Relaxed structures from a DFT study of Co(CH3CH(CH3)NCHCNCH(CH3)CH3)(iPr-dad) adsorbed on Si-terminated CoSi2(111)

They can include metastable forms and reference structures, such as a clean host or a free molecule. Learned potentials proposed many of the starting structures, and made any amorphous part.

A slab (C16Co49H31N4Si96), relaxed in rev-vdW-DF2 with the first 72 atoms held:
196
Lattice="13.1029 0 0 -6.5515 11.3475 0 0 0 30" pbc="T T F"
Si 4.368 0 6
Si 10.919 0 6
Si 1.092 1.891 6
Si 7.643 1.891 6
Si -2.184 3.783 6
Si 4.368 3.783 6
Si 1.092 5.674 6
Si 7.643 5.674 6
Si -2.184 7.565 6
Si 4.368 7.565 6
Si -5.46 9.456 6
Si 1.092 9.456 6
Co 2.184 0 6.772
Co 8.735 0 6.772
Co -1.092 1.891 6.772
Co 5.46 1.891 6.772
Co 2.184 3.783 6.772
Co 8.735 3.783 6.772
Co -1.092 5.674 6.772
Co 5.459 5.674 6.772
Co -4.368 7.565 6.772
Co 2.184 7.565 6.772
Co -1.092 9.456 6.772
Co 5.459 9.456 6.772
Si 0 0 7.544
Si 6.551 0 7.544
Si 3.276 1.891 7.544
Si 9.827 1.891 7.544
Si 0 3.783 7.544
Si 6.551 3.783 7.544
Si -3.276 5.674 7.544
Si 3.276 5.674 7.544
Si 0 7.565 7.544
Si 6.551 7.565 7.544
Si -3.276 9.456 7.544
Si 3.276 9.456 7.544
Si 2.184 0 9.088
Si 8.735 0 9.088
Si -1.092 1.891 9.088
Si 5.46 1.891 9.088
Si 2.184 3.783 9.088
Si 8.735 3.783 9.088
Si -1.092 5.674 9.088
Si 5.459 5.674 9.088
Si -4.368 7.565 9.088
Si 2.184 7.565 9.088
Si -1.092 9.456 9.088
Si 5.459 9.456 9.088
Co 0 0 9.861
Co 6.551 0 9.861
Co 3.276 1.891 9.861
Co 9.827 1.891 9.861
Co 0 3.783 9.861
Co 6.551 3.783 9.861
Co -3.276 5.674 9.861
Co 3.276 5.674 9.861
Co 0 7.565 9.861
Co 6.551 7.565 9.861
Co -3.276 9.456 9.861
Co 3.276 9.456 9.861
Si 4.368 0 10.633
Si 10.919 0 10.633
Si 1.092 1.891 10.633
Si 7.643 1.891 10.633
Si -2.184 3.783 10.633
Si 4.368 3.783 10.633
Si 1.092 5.674 10.633
Si 7.643 5.674 10.633
Si -2.184 7.565 10.633
Si 4.368 7.565 10.633
Si -5.46 9.456 10.633
Si 1.092 9.456 10.633
Si 6.567 0.018 12.187
Si 3.26 1.876 12.182
Si 9.826 1.895 12.182
Si -0.018 3.779 12.192
Si 6.549 3.778 12.17
Si -3.269 5.67 12.174
Si 3.274 5.669 12.175
Si 0.001 7.57 12.19
Si 6.556 7.551 12.173
Si -3.284 9.44 12.181
Si 3.281 9.455 12.184
Si 6.555 11.336 12.191
Co 10.915 0.005 12.933
Co 4.355 3.77 12.922
Co 1.099 5.671 12.93
Co 7.66 5.661 12.921
Co -2.193 7.562 12.946
Co 4.368 7.554 12.937
Co 1.102 9.47 12.945
Co -2.191 11.328 12.923
Co 1.084 1.891 12.953
Co 7.662 1.921 12.984
Co 10.897 3.781 12.973
Co 7.649 9.432 12.954
Si 8.738 0.014 13.733
Si 5.457 1.883 13.651
Si 12.002 1.897 13.724
Si 2.181 3.788 13.72
Si -1.09 5.673 13.691
Si 5.461 5.657 13.664
Si 2.187 7.563 13.702
Si 5.46 9.45 13.684
Si -1.085 9.453 13.705
Si -4.378 11.335 13.714
Si 8.743 3.793 13.799
Si 8.735 7.549 13.751
Si 10.917 0.018 15.238
Si 4.346 3.78 15.237
Si 7.684 5.644 15.175
Si 1.134 5.68 15.246
Si -2.226 11.293 15.231
Si 1.089 1.895 15.268
Si 7.651 1.96 15.309
Si 10.873 3.826 15.323
Si 4.38 7.521 15.253
Si -2.195 7.564 15.265
Si 7.657 9.4 15.284
Si 1.117 9.472 15.257
Co 5.404 1.83 15.905
Co 5.542 5.594 15.922
Co 8.739 0.049 16.043
Co -1.106 1.916 16.024
Co 2.204 3.816 16.037
Co -1.043 5.697 15.968
Co 2.217 7.554 16.003
Co -1.091 9.452 16.004
Co 5.448 9.468 15.961
Co -4.394 11.312 16.02
Co 8.736 7.466 16.082
Co 8.709 3.909 16.282
Si 3.247 1.868 16.646
Si 0.037 7.591 16.625
Si 13.073 0.012 16.679
Si 9.847 1.908 16.73
Si 0.005 3.796 16.665
Si 6.414 7.589 16.708
Si -3.271 9.421 16.705
Si 3.276 9.472 16.68
Si -0.002 11.333 16.657
Si 3.419 5.718 16.803
Si 6.393 3.594 16.853
Si -3.031 5.744 17.02
Co 7.531 5.719 17.605
C 8.257 3.875 18.173
N 7.121 3.127 18.448
N 6.591 7.301 18.49
N 3.651 5.707 18.617
H 7.467 9.178 18.585
H 1.582 5.566 18.693
N -3.06 5.431 18.796
C 8.837 4.802 19.074
H -0.456 6.657 19.084
H 5.468 1.045 19.228
C 6.092 6.183 19.193
H 4.624 2.604 19.287
C 4.789 5.663 19.334
C 7.098 8.444 19.324
H 2.414 3.343 19.353
C 2.404 5.512 19.43
H -1.827 7.749 19.365
H 5.109 9.319 19.384
H -0.717 4.147 19.498
H -4.041 7.609 19.636
H 7.932 0.903 19.805
C 5.397 1.996 19.778
C 6.739 2.713 19.795
C -1.282 6.884 19.773
H 2.251 7.633 19.887
C -2.19 5.677 19.954
C 2.336 4.143 20.103
H 8.504 4.84 20.122
H 6.659 5.999 20.111
C 5.923 9.061 20.078
C 8.264 8.075 20.227
C -1.408 4.41 20.314
H 4.693 5.117 20.282
C 7.832 1.824 20.399
H 8.809 2.329 20.407
H 6.633 3.622 20.431
C 2.26 6.669 20.419
H 11.015 3.557 20.464
H 1.369 4.038 20.614
H 6.25 9.982 20.583
H -0.85 7.176 20.741
H -4.44 8.989 20.69
H 5.073 1.783 20.808
H -2.875 5.899 20.798
H 5.533 8.368 20.84
H 3.12 4.005 20.862
H 1.323 6.572 20.983
H 7.967 7.395 21.042
H 3.091 6.676 21.141
H -0.831 4.559 21.241
H 7.571 1.556 21.434

A slab (C16Co49H31N4Si96), relaxed in rev-vdW-DF2 with the first 72 atoms held:
196
Lattice="13.1029 0 0 -6.5515 11.3475 0 0 0 30" pbc="T T F"
Si 4.368 0 6
Si 10.919 0 6
Si 1.092 1.891 6
Si 7.643 1.891 6
Si -2.184 3.783 6
Si 4.368 3.783 6
Si 1.092 5.674 6
Si 7.643 5.674 6
Si -2.184 7.565 6
Si 4.368 7.565 6
Si -5.46 9.456 6
Si 1.092 9.456 6
Co 2.184 0 6.772
Co 8.735 0 6.772
Co -1.092 1.891 6.772
Co 5.46 1.891 6.772
Co 2.184 3.783 6.772
Co 8.735 3.783 6.772
Co -1.092 5.674 6.772
Co 5.459 5.674 6.772
Co -4.368 7.565 6.772
Co 2.184 7.565 6.772
Co -1.092 9.456 6.772
Co 5.459 9.456 6.772
Si 0 0 7.544
Si 6.551 0 7.544
Si 3.276 1.891 7.544
Si 9.827 1.891 7.544
Si 0 3.783 7.544
Si 6.551 3.783 7.544
Si -3.276 5.674 7.544
Si 3.276 5.674 7.544
Si 0 7.565 7.544
Si 6.551 7.565 7.544
Si -3.276 9.456 7.544
Si 3.276 9.456 7.544
Si 2.184 0 9.088
Si 8.735 0 9.088
Si -1.092 1.891 9.088
Si 5.46 1.891 9.088
Si 2.184 3.783 9.088
Si 8.735 3.783 9.088
Si -1.092 5.674 9.088
Si 5.459 5.674 9.088
Si -4.368 7.565 9.088
Si 2.184 7.565 9.088
Si -1.092 9.456 9.088
Si 5.459 9.456 9.088
Co 0 0 9.861
Co 6.551 0 9.861
Co 3.276 1.891 9.861
Co 9.827 1.891 9.861
Co 0 3.783 9.861
Co 6.551 3.783 9.861
Co -3.276 5.674 9.861
Co 3.276 5.674 9.861
Co 0 7.565 9.861
Co 6.551 7.565 9.861
Co -3.276 9.456 9.861
Co 3.276 9.456 9.861
Si 4.368 0 10.633
Si 10.919 0 10.633
Si 1.092 1.891 10.633
Si 7.643 1.891 10.633
Si -2.184 3.783 10.633
Si 4.368 3.783 10.633
Si 1.092 5.674 10.633
Si 7.643 5.674 10.633
Si -2.184 7.565 10.633
Si 4.368 7.565 10.633
Si -5.46 9.456 10.633
Si 1.092 9.456 10.633
Si 13.096 0.006 12.193
Si 3.261 1.88 12.177
Si 9.833 1.89 12.186
Si 0.008 3.784 12.181
Si 6.539 3.782 12.169
Si -3.272 5.673 12.188
Si 3.267 5.68 12.173
Si 0.005 7.559 12.188
Si 6.552 7.562 12.18
Si -3.28 9.437 12.187
Si 3.274 9.446 12.186
Si -0.007 11.34 12.178
Co 7.647 1.886 12.93
Co -2.164 3.785 12.937
Co 4.339 3.783 12.923
Co 7.638 5.674 12.937
Co 4.378 7.554 12.943
Co 1.089 9.462 12.936
Co 7.636 9.452 12.936
Co -2.197 11.327 12.933
Co 1.093 1.896 12.972
Co 1.095 5.672 12.956
Co -2.175 7.556 12.957
Co 4.345 11.338 12.95
Si 5.458 1.877 13.634
Si 12.005 1.884 13.698
Si 8.736 3.78 13.66
Si -1.079 5.667 13.743
Si 5.464 5.665 13.713
Si -4.365 7.566 13.714
Si 2.19 7.566 13.699
Si -1.087 9.458 13.722
Si 5.459 9.459 13.715
Si -4.373 11.341 13.717
Si 8.712 0.003 13.751
Si 2.154 3.79 13.761
Si 4.41 0.026 15.247
Si 4.266 3.834 15.163
Si 4.412 7.552 15.245
Si 1.09 9.465 15.249
Si 7.641 9.451 15.247
Si 1.082 1.933 15.303
Si 7.612 1.905 15.265
Si -2.149 3.783 15.251
Si 1.098 5.689 15.284
Si 7.658 5.673 15.261
Si -2.143 7.564 15.277
Si 4.318 11.318 15.268
Co 5.417 2.014 15.874
Co 8.772 3.795 15.929
Co 11.984 1.86 15.98
Co 5.478 5.567 16.028
Co -4.35 7.57 16.012
Co 2.207 7.6 15.985
Co 5.453 9.432 16.024
Co -1.066 9.504 16.029
Co -4.373 11.343 16.019
Co -1.057 5.64 16.07
Co 2.099 11.346 16.088
Co 2.165 3.862 16.18
Si 9.798 1.883 16.631
Si 3.267 1.775 16.684
Si -3.264 5.675 16.667
Si 3.328 5.839 16.724
Si 6.565 7.535 16.672
Si 0.011 7.571 16.682
Si -3.271 9.458 16.661
Si 3.271 9.482 16.728
Si 6.54 11.325 16.654
Si 6.452 0.184 16.882
Si -0.051 3.694 16.875
Si 6.696 3.719 16.912
Co 4.266 3.568 17.544
C 2.435 4.083 18.078
N 3.298 5.154 18.412
N 6.853 3.26 18.585
H -0.861 9.657 18.596
N 5.826 0.376 18.681
N 0.303 3.334 18.752
H 8.829 3.597 18.91
H 11.295 1.404 18.959
C 5.55 2.858 19.032
H 10.782 4.009 18.951
C 1.549 3.583 19.077
H 4.47 7.555 19.067
C 5.289 1.455 19.241
H 5.535 6.175 19.427
H 1.991 7.364 19.366
C -0.889 10.415 19.398
C 7.938 3.465 19.546
H -3.068 10.523 19.479
H -0.307 0.858 19.741
H 7.71 5.623 19.707
C 3.421 5.782 19.745
H 1.254 10.259 19.747
H 8.368 1.352 19.82
C 11.961 1.571 19.817
C 4.631 6.705 19.75
C -0.629 3.008 19.86
H 5.16 3.433 19.894
C -1.736 4.052 19.88
H 4.55 1.257 20.03
H -1.322 5.068 19.964
H 1.844 3.513 20.134
H 1.249 5.913 20.076
C 2.144 6.553 20.094
C -2.219 10.243 20.123
C 0.312 10.173 20.311
C 8.155 2.24 20.432
C 7.752 4.745 20.369
H -2.335 9.181 20.385
H 3.582 4.968 20.479
H 11.404 1.361 20.742
H 10.695 3.871 20.73
H 0.255 9.156 20.73
H -0.034 3.118 20.786
H 4.795 7.108 20.761
H 6.825 4.708 20.965
H 7.266 2.034 21.051
H 9 2.405 21.118
H 8.589 4.885 21.071
H 2.237 6.992 21.098
H -2.274 10.819 21.061
H 0.334 10.892 21.145

A slab (C16Co49H31N4Si96, net moment 0.9 μB), relaxed in rev-vdW-DF2 with the first 72 atoms held:
196
Lattice="13.1029 0 0 -6.5515 11.3475 0 0 0 30" pbc="T T F"
Si 4.368 0 6
Si 10.919 0 6
Si 1.092 1.891 6
Si 7.643 1.891 6
Si -2.184 3.783 6
Si 4.368 3.783 6
Si 1.092 5.674 6
Si 7.643 5.674 6
Si -2.184 7.565 6
Si 4.368 7.565 6
Si -5.46 9.456 6
Si 1.092 9.456 6
Co 2.184 0 6.772
Co 8.735 0 6.772
Co -1.092 1.891 6.772
Co 5.46 1.891 6.772
Co 2.184 3.783 6.772
Co 8.735 3.783 6.772
Co -1.092 5.674 6.772
Co 5.459 5.674 6.772
Co -4.368 7.565 6.772
Co 2.184 7.565 6.772
Co -1.092 9.456 6.772
Co 5.459 9.456 6.772
Si 0 0 7.544
Si 6.551 0 7.544
Si 3.276 1.891 7.544
Si 9.827 1.891 7.544
Si 0 3.783 7.544
Si 6.551 3.783 7.544
Si -3.276 5.674 7.544
Si 3.276 5.674 7.544
Si 0 7.565 7.544
Si 6.551 7.565 7.544
Si -3.276 9.456 7.544
Si 3.276 9.456 7.544
Si 2.184 0 9.088
Si 8.735 0 9.088
Si -1.092 1.891 9.088
Si 5.46 1.891 9.088
Si 2.184 3.783 9.088
Si 8.735 3.783 9.088
Si -1.092 5.674 9.088
Si 5.459 5.674 9.088
Si -4.368 7.565 9.088
Si 2.184 7.565 9.088
Si -1.092 9.456 9.088
Si 5.459 9.456 9.088
Co 0 0 9.861
Co 6.551 0 9.861
Co 3.276 1.891 9.861
Co 9.827 1.891 9.861
Co 0 3.783 9.861
Co 6.551 3.783 9.861
Co -3.276 5.674 9.861
Co 3.276 5.674 9.861
Co 0 7.565 9.861
Co 6.551 7.565 9.861
Co -3.276 9.456 9.861
Co 3.276 9.456 9.861
Si 4.368 0 10.633
Si 10.919 0 10.633
Si 1.092 1.891 10.633
Si 7.643 1.891 10.633
Si -2.184 3.783 10.633
Si 4.368 3.783 10.633
Si 1.092 5.674 10.633
Si 7.643 5.674 10.633
Si -2.184 7.565 10.633
Si 4.368 7.565 10.633
Si -5.46 9.456 10.633
Si 1.092 9.456 10.633
Si 13.062 0.005 12.191
Si 3.279 1.885 12.172
Si 9.834 1.895 12.17
Si 0.022 3.806 12.181
Si 6.573 3.752 12.18
Si 3.282 5.67 12.184
Si 9.824 5.676 12.173
Si 0.017 7.577 12.184
Si 6.523 7.574 12.186
Si -3.289 9.456 12.179
Si 3.261 9.462 12.185
Si 0.027 11.315 12.186
Co 1.095 1.89 12.913
Co -2.167 3.796 12.922
Co 4.385 3.762 12.909
Co 7.635 5.681 12.912
Co -2.189 7.558 12.921
Co 7.62 9.465 12.932
Co -2.179 11.344 12.919
Co 10.862 0.005 12.998
Co 7.673 1.848 12.968
Co 1.116 5.699 12.971
Co 4.334 7.571 12.959
Co 1.123 9.441 13.052
Si 8.746 3.783 13.64
Si -1.091 1.904 13.669
Si 5.481 1.862 13.677
Si 2.195 3.781 13.689
Si -1.074 5.701 13.696
Si 5.455 5.67 13.675
Si 8.719 7.574 13.696
Si -1.096 9.451 13.657
Si 5.434 9.461 13.708
Si -4.375 11.345 13.695
Si 2.192 7.563 13.851
Si 2.163 11.33 13.875
Si 4.333 0.008 15.224
Si 1.105 1.886 15.213
Si 4.407 3.732 15.184
Si -2.134 3.844 15.223
Si 7.66 5.694 15.216
Si -2.233 7.565 15.222
Si 7.62 9.466 15.244
Si 10.875 0.031 15.327
Si 7.661 1.885 15.285
Si 1.104 5.69 15.29
Si 4.369 7.57 15.277
Si 1.115 9.432 15.41
Co -1.062 1.92 15.939
Co 8.767 3.805 15.896
Co -1.15 9.459 15.908
Co 2.165 -0.001 16.008
Co 5.474 1.87 15.97
Co 2.197 3.753 15.985
Co -1.067 5.733 16.001
Co 5.495 5.663 15.962
Co 8.706 7.585 16.013
Co 5.431 9.48 15.999
Co 2.25 7.489 16.297
Co 8.623 0.03 16.378
Si 9.915 1.987 16.626
Si 6.576 3.782 16.602
Si 3.385 5.508 16.551
Si -3.284 5.695 16.641
Si -0.008 0.024 16.661
Si 3.277 1.875 16.652
Si 0.011 3.793 16.653
Si 6.533 7.575 16.674
Si -3.286 9.467 16.671
Si -0.089 7.665 16.769
Si 3.335 9.511 16.845
Si -0.169 11.288 16.832
C 8.608 0.849 18.183
C 1.637 7.095 18.268
C 2.929 7.656 18.282
N 9.548 1.797 18.364
H 1.498 6.02 18.439
H 3.809 7.026 18.471
N 0.495 7.959 18.512
N 3.107 9.054 18.634
Co 1.307 9.894 18.588
N -0.1 11.261 18.701
H 5.244 2.249 18.837
H 10.097 3.71 18.757
H -1.34 5.863 18.844
H -2.164 11.142 18.888
H 4.701 11.227 18.954
C 7.677 0.423 19.174
H 5.111 8.767 19.153
C 9.742 2.866 19.379
H 7.641 3.456 19.353
C 5.217 0.166 19.516
H -1.23 8.251 19.595
C 4.216 9.218 19.63
C 5.042 1.672 19.749
C -0.34 7.609 19.706
C -0.821 6.159 19.766
H 11.761 2.202 19.854
H 0.006 5.452 19.938
C 4.489 10.681 19.884
H 4.005 1.876 20.058
C 8.468 3.344 20.07
H 7.723 0.763 20.212
C 10.858 2.551 20.374
H 3.617 11.143 20.37
H 5.712 2.023 20.549
H 8.661 4.333 20.515
H 5.359 10.79 20.548
H -1.524 6.059 20.608
H 3.682 7.422 20.773
H -1.444 9.713 20.762
H 8.151 2.674 20.883
H -1.99 3.469 20.925
C 3.93 8.481 20.935
H 0.824 8.98 20.946
C -1.369 10.798 20.861
C 0.423 7.954 20.982
H 10.552 1.792 21.108
H 1.266 7.26 21.116
H -2.251 11.145 21.418
H 3.101 8.955 21.479
H -0.481 11.038 21.468
H 4.825 8.52 21.573
H -0.23 7.867 21.863
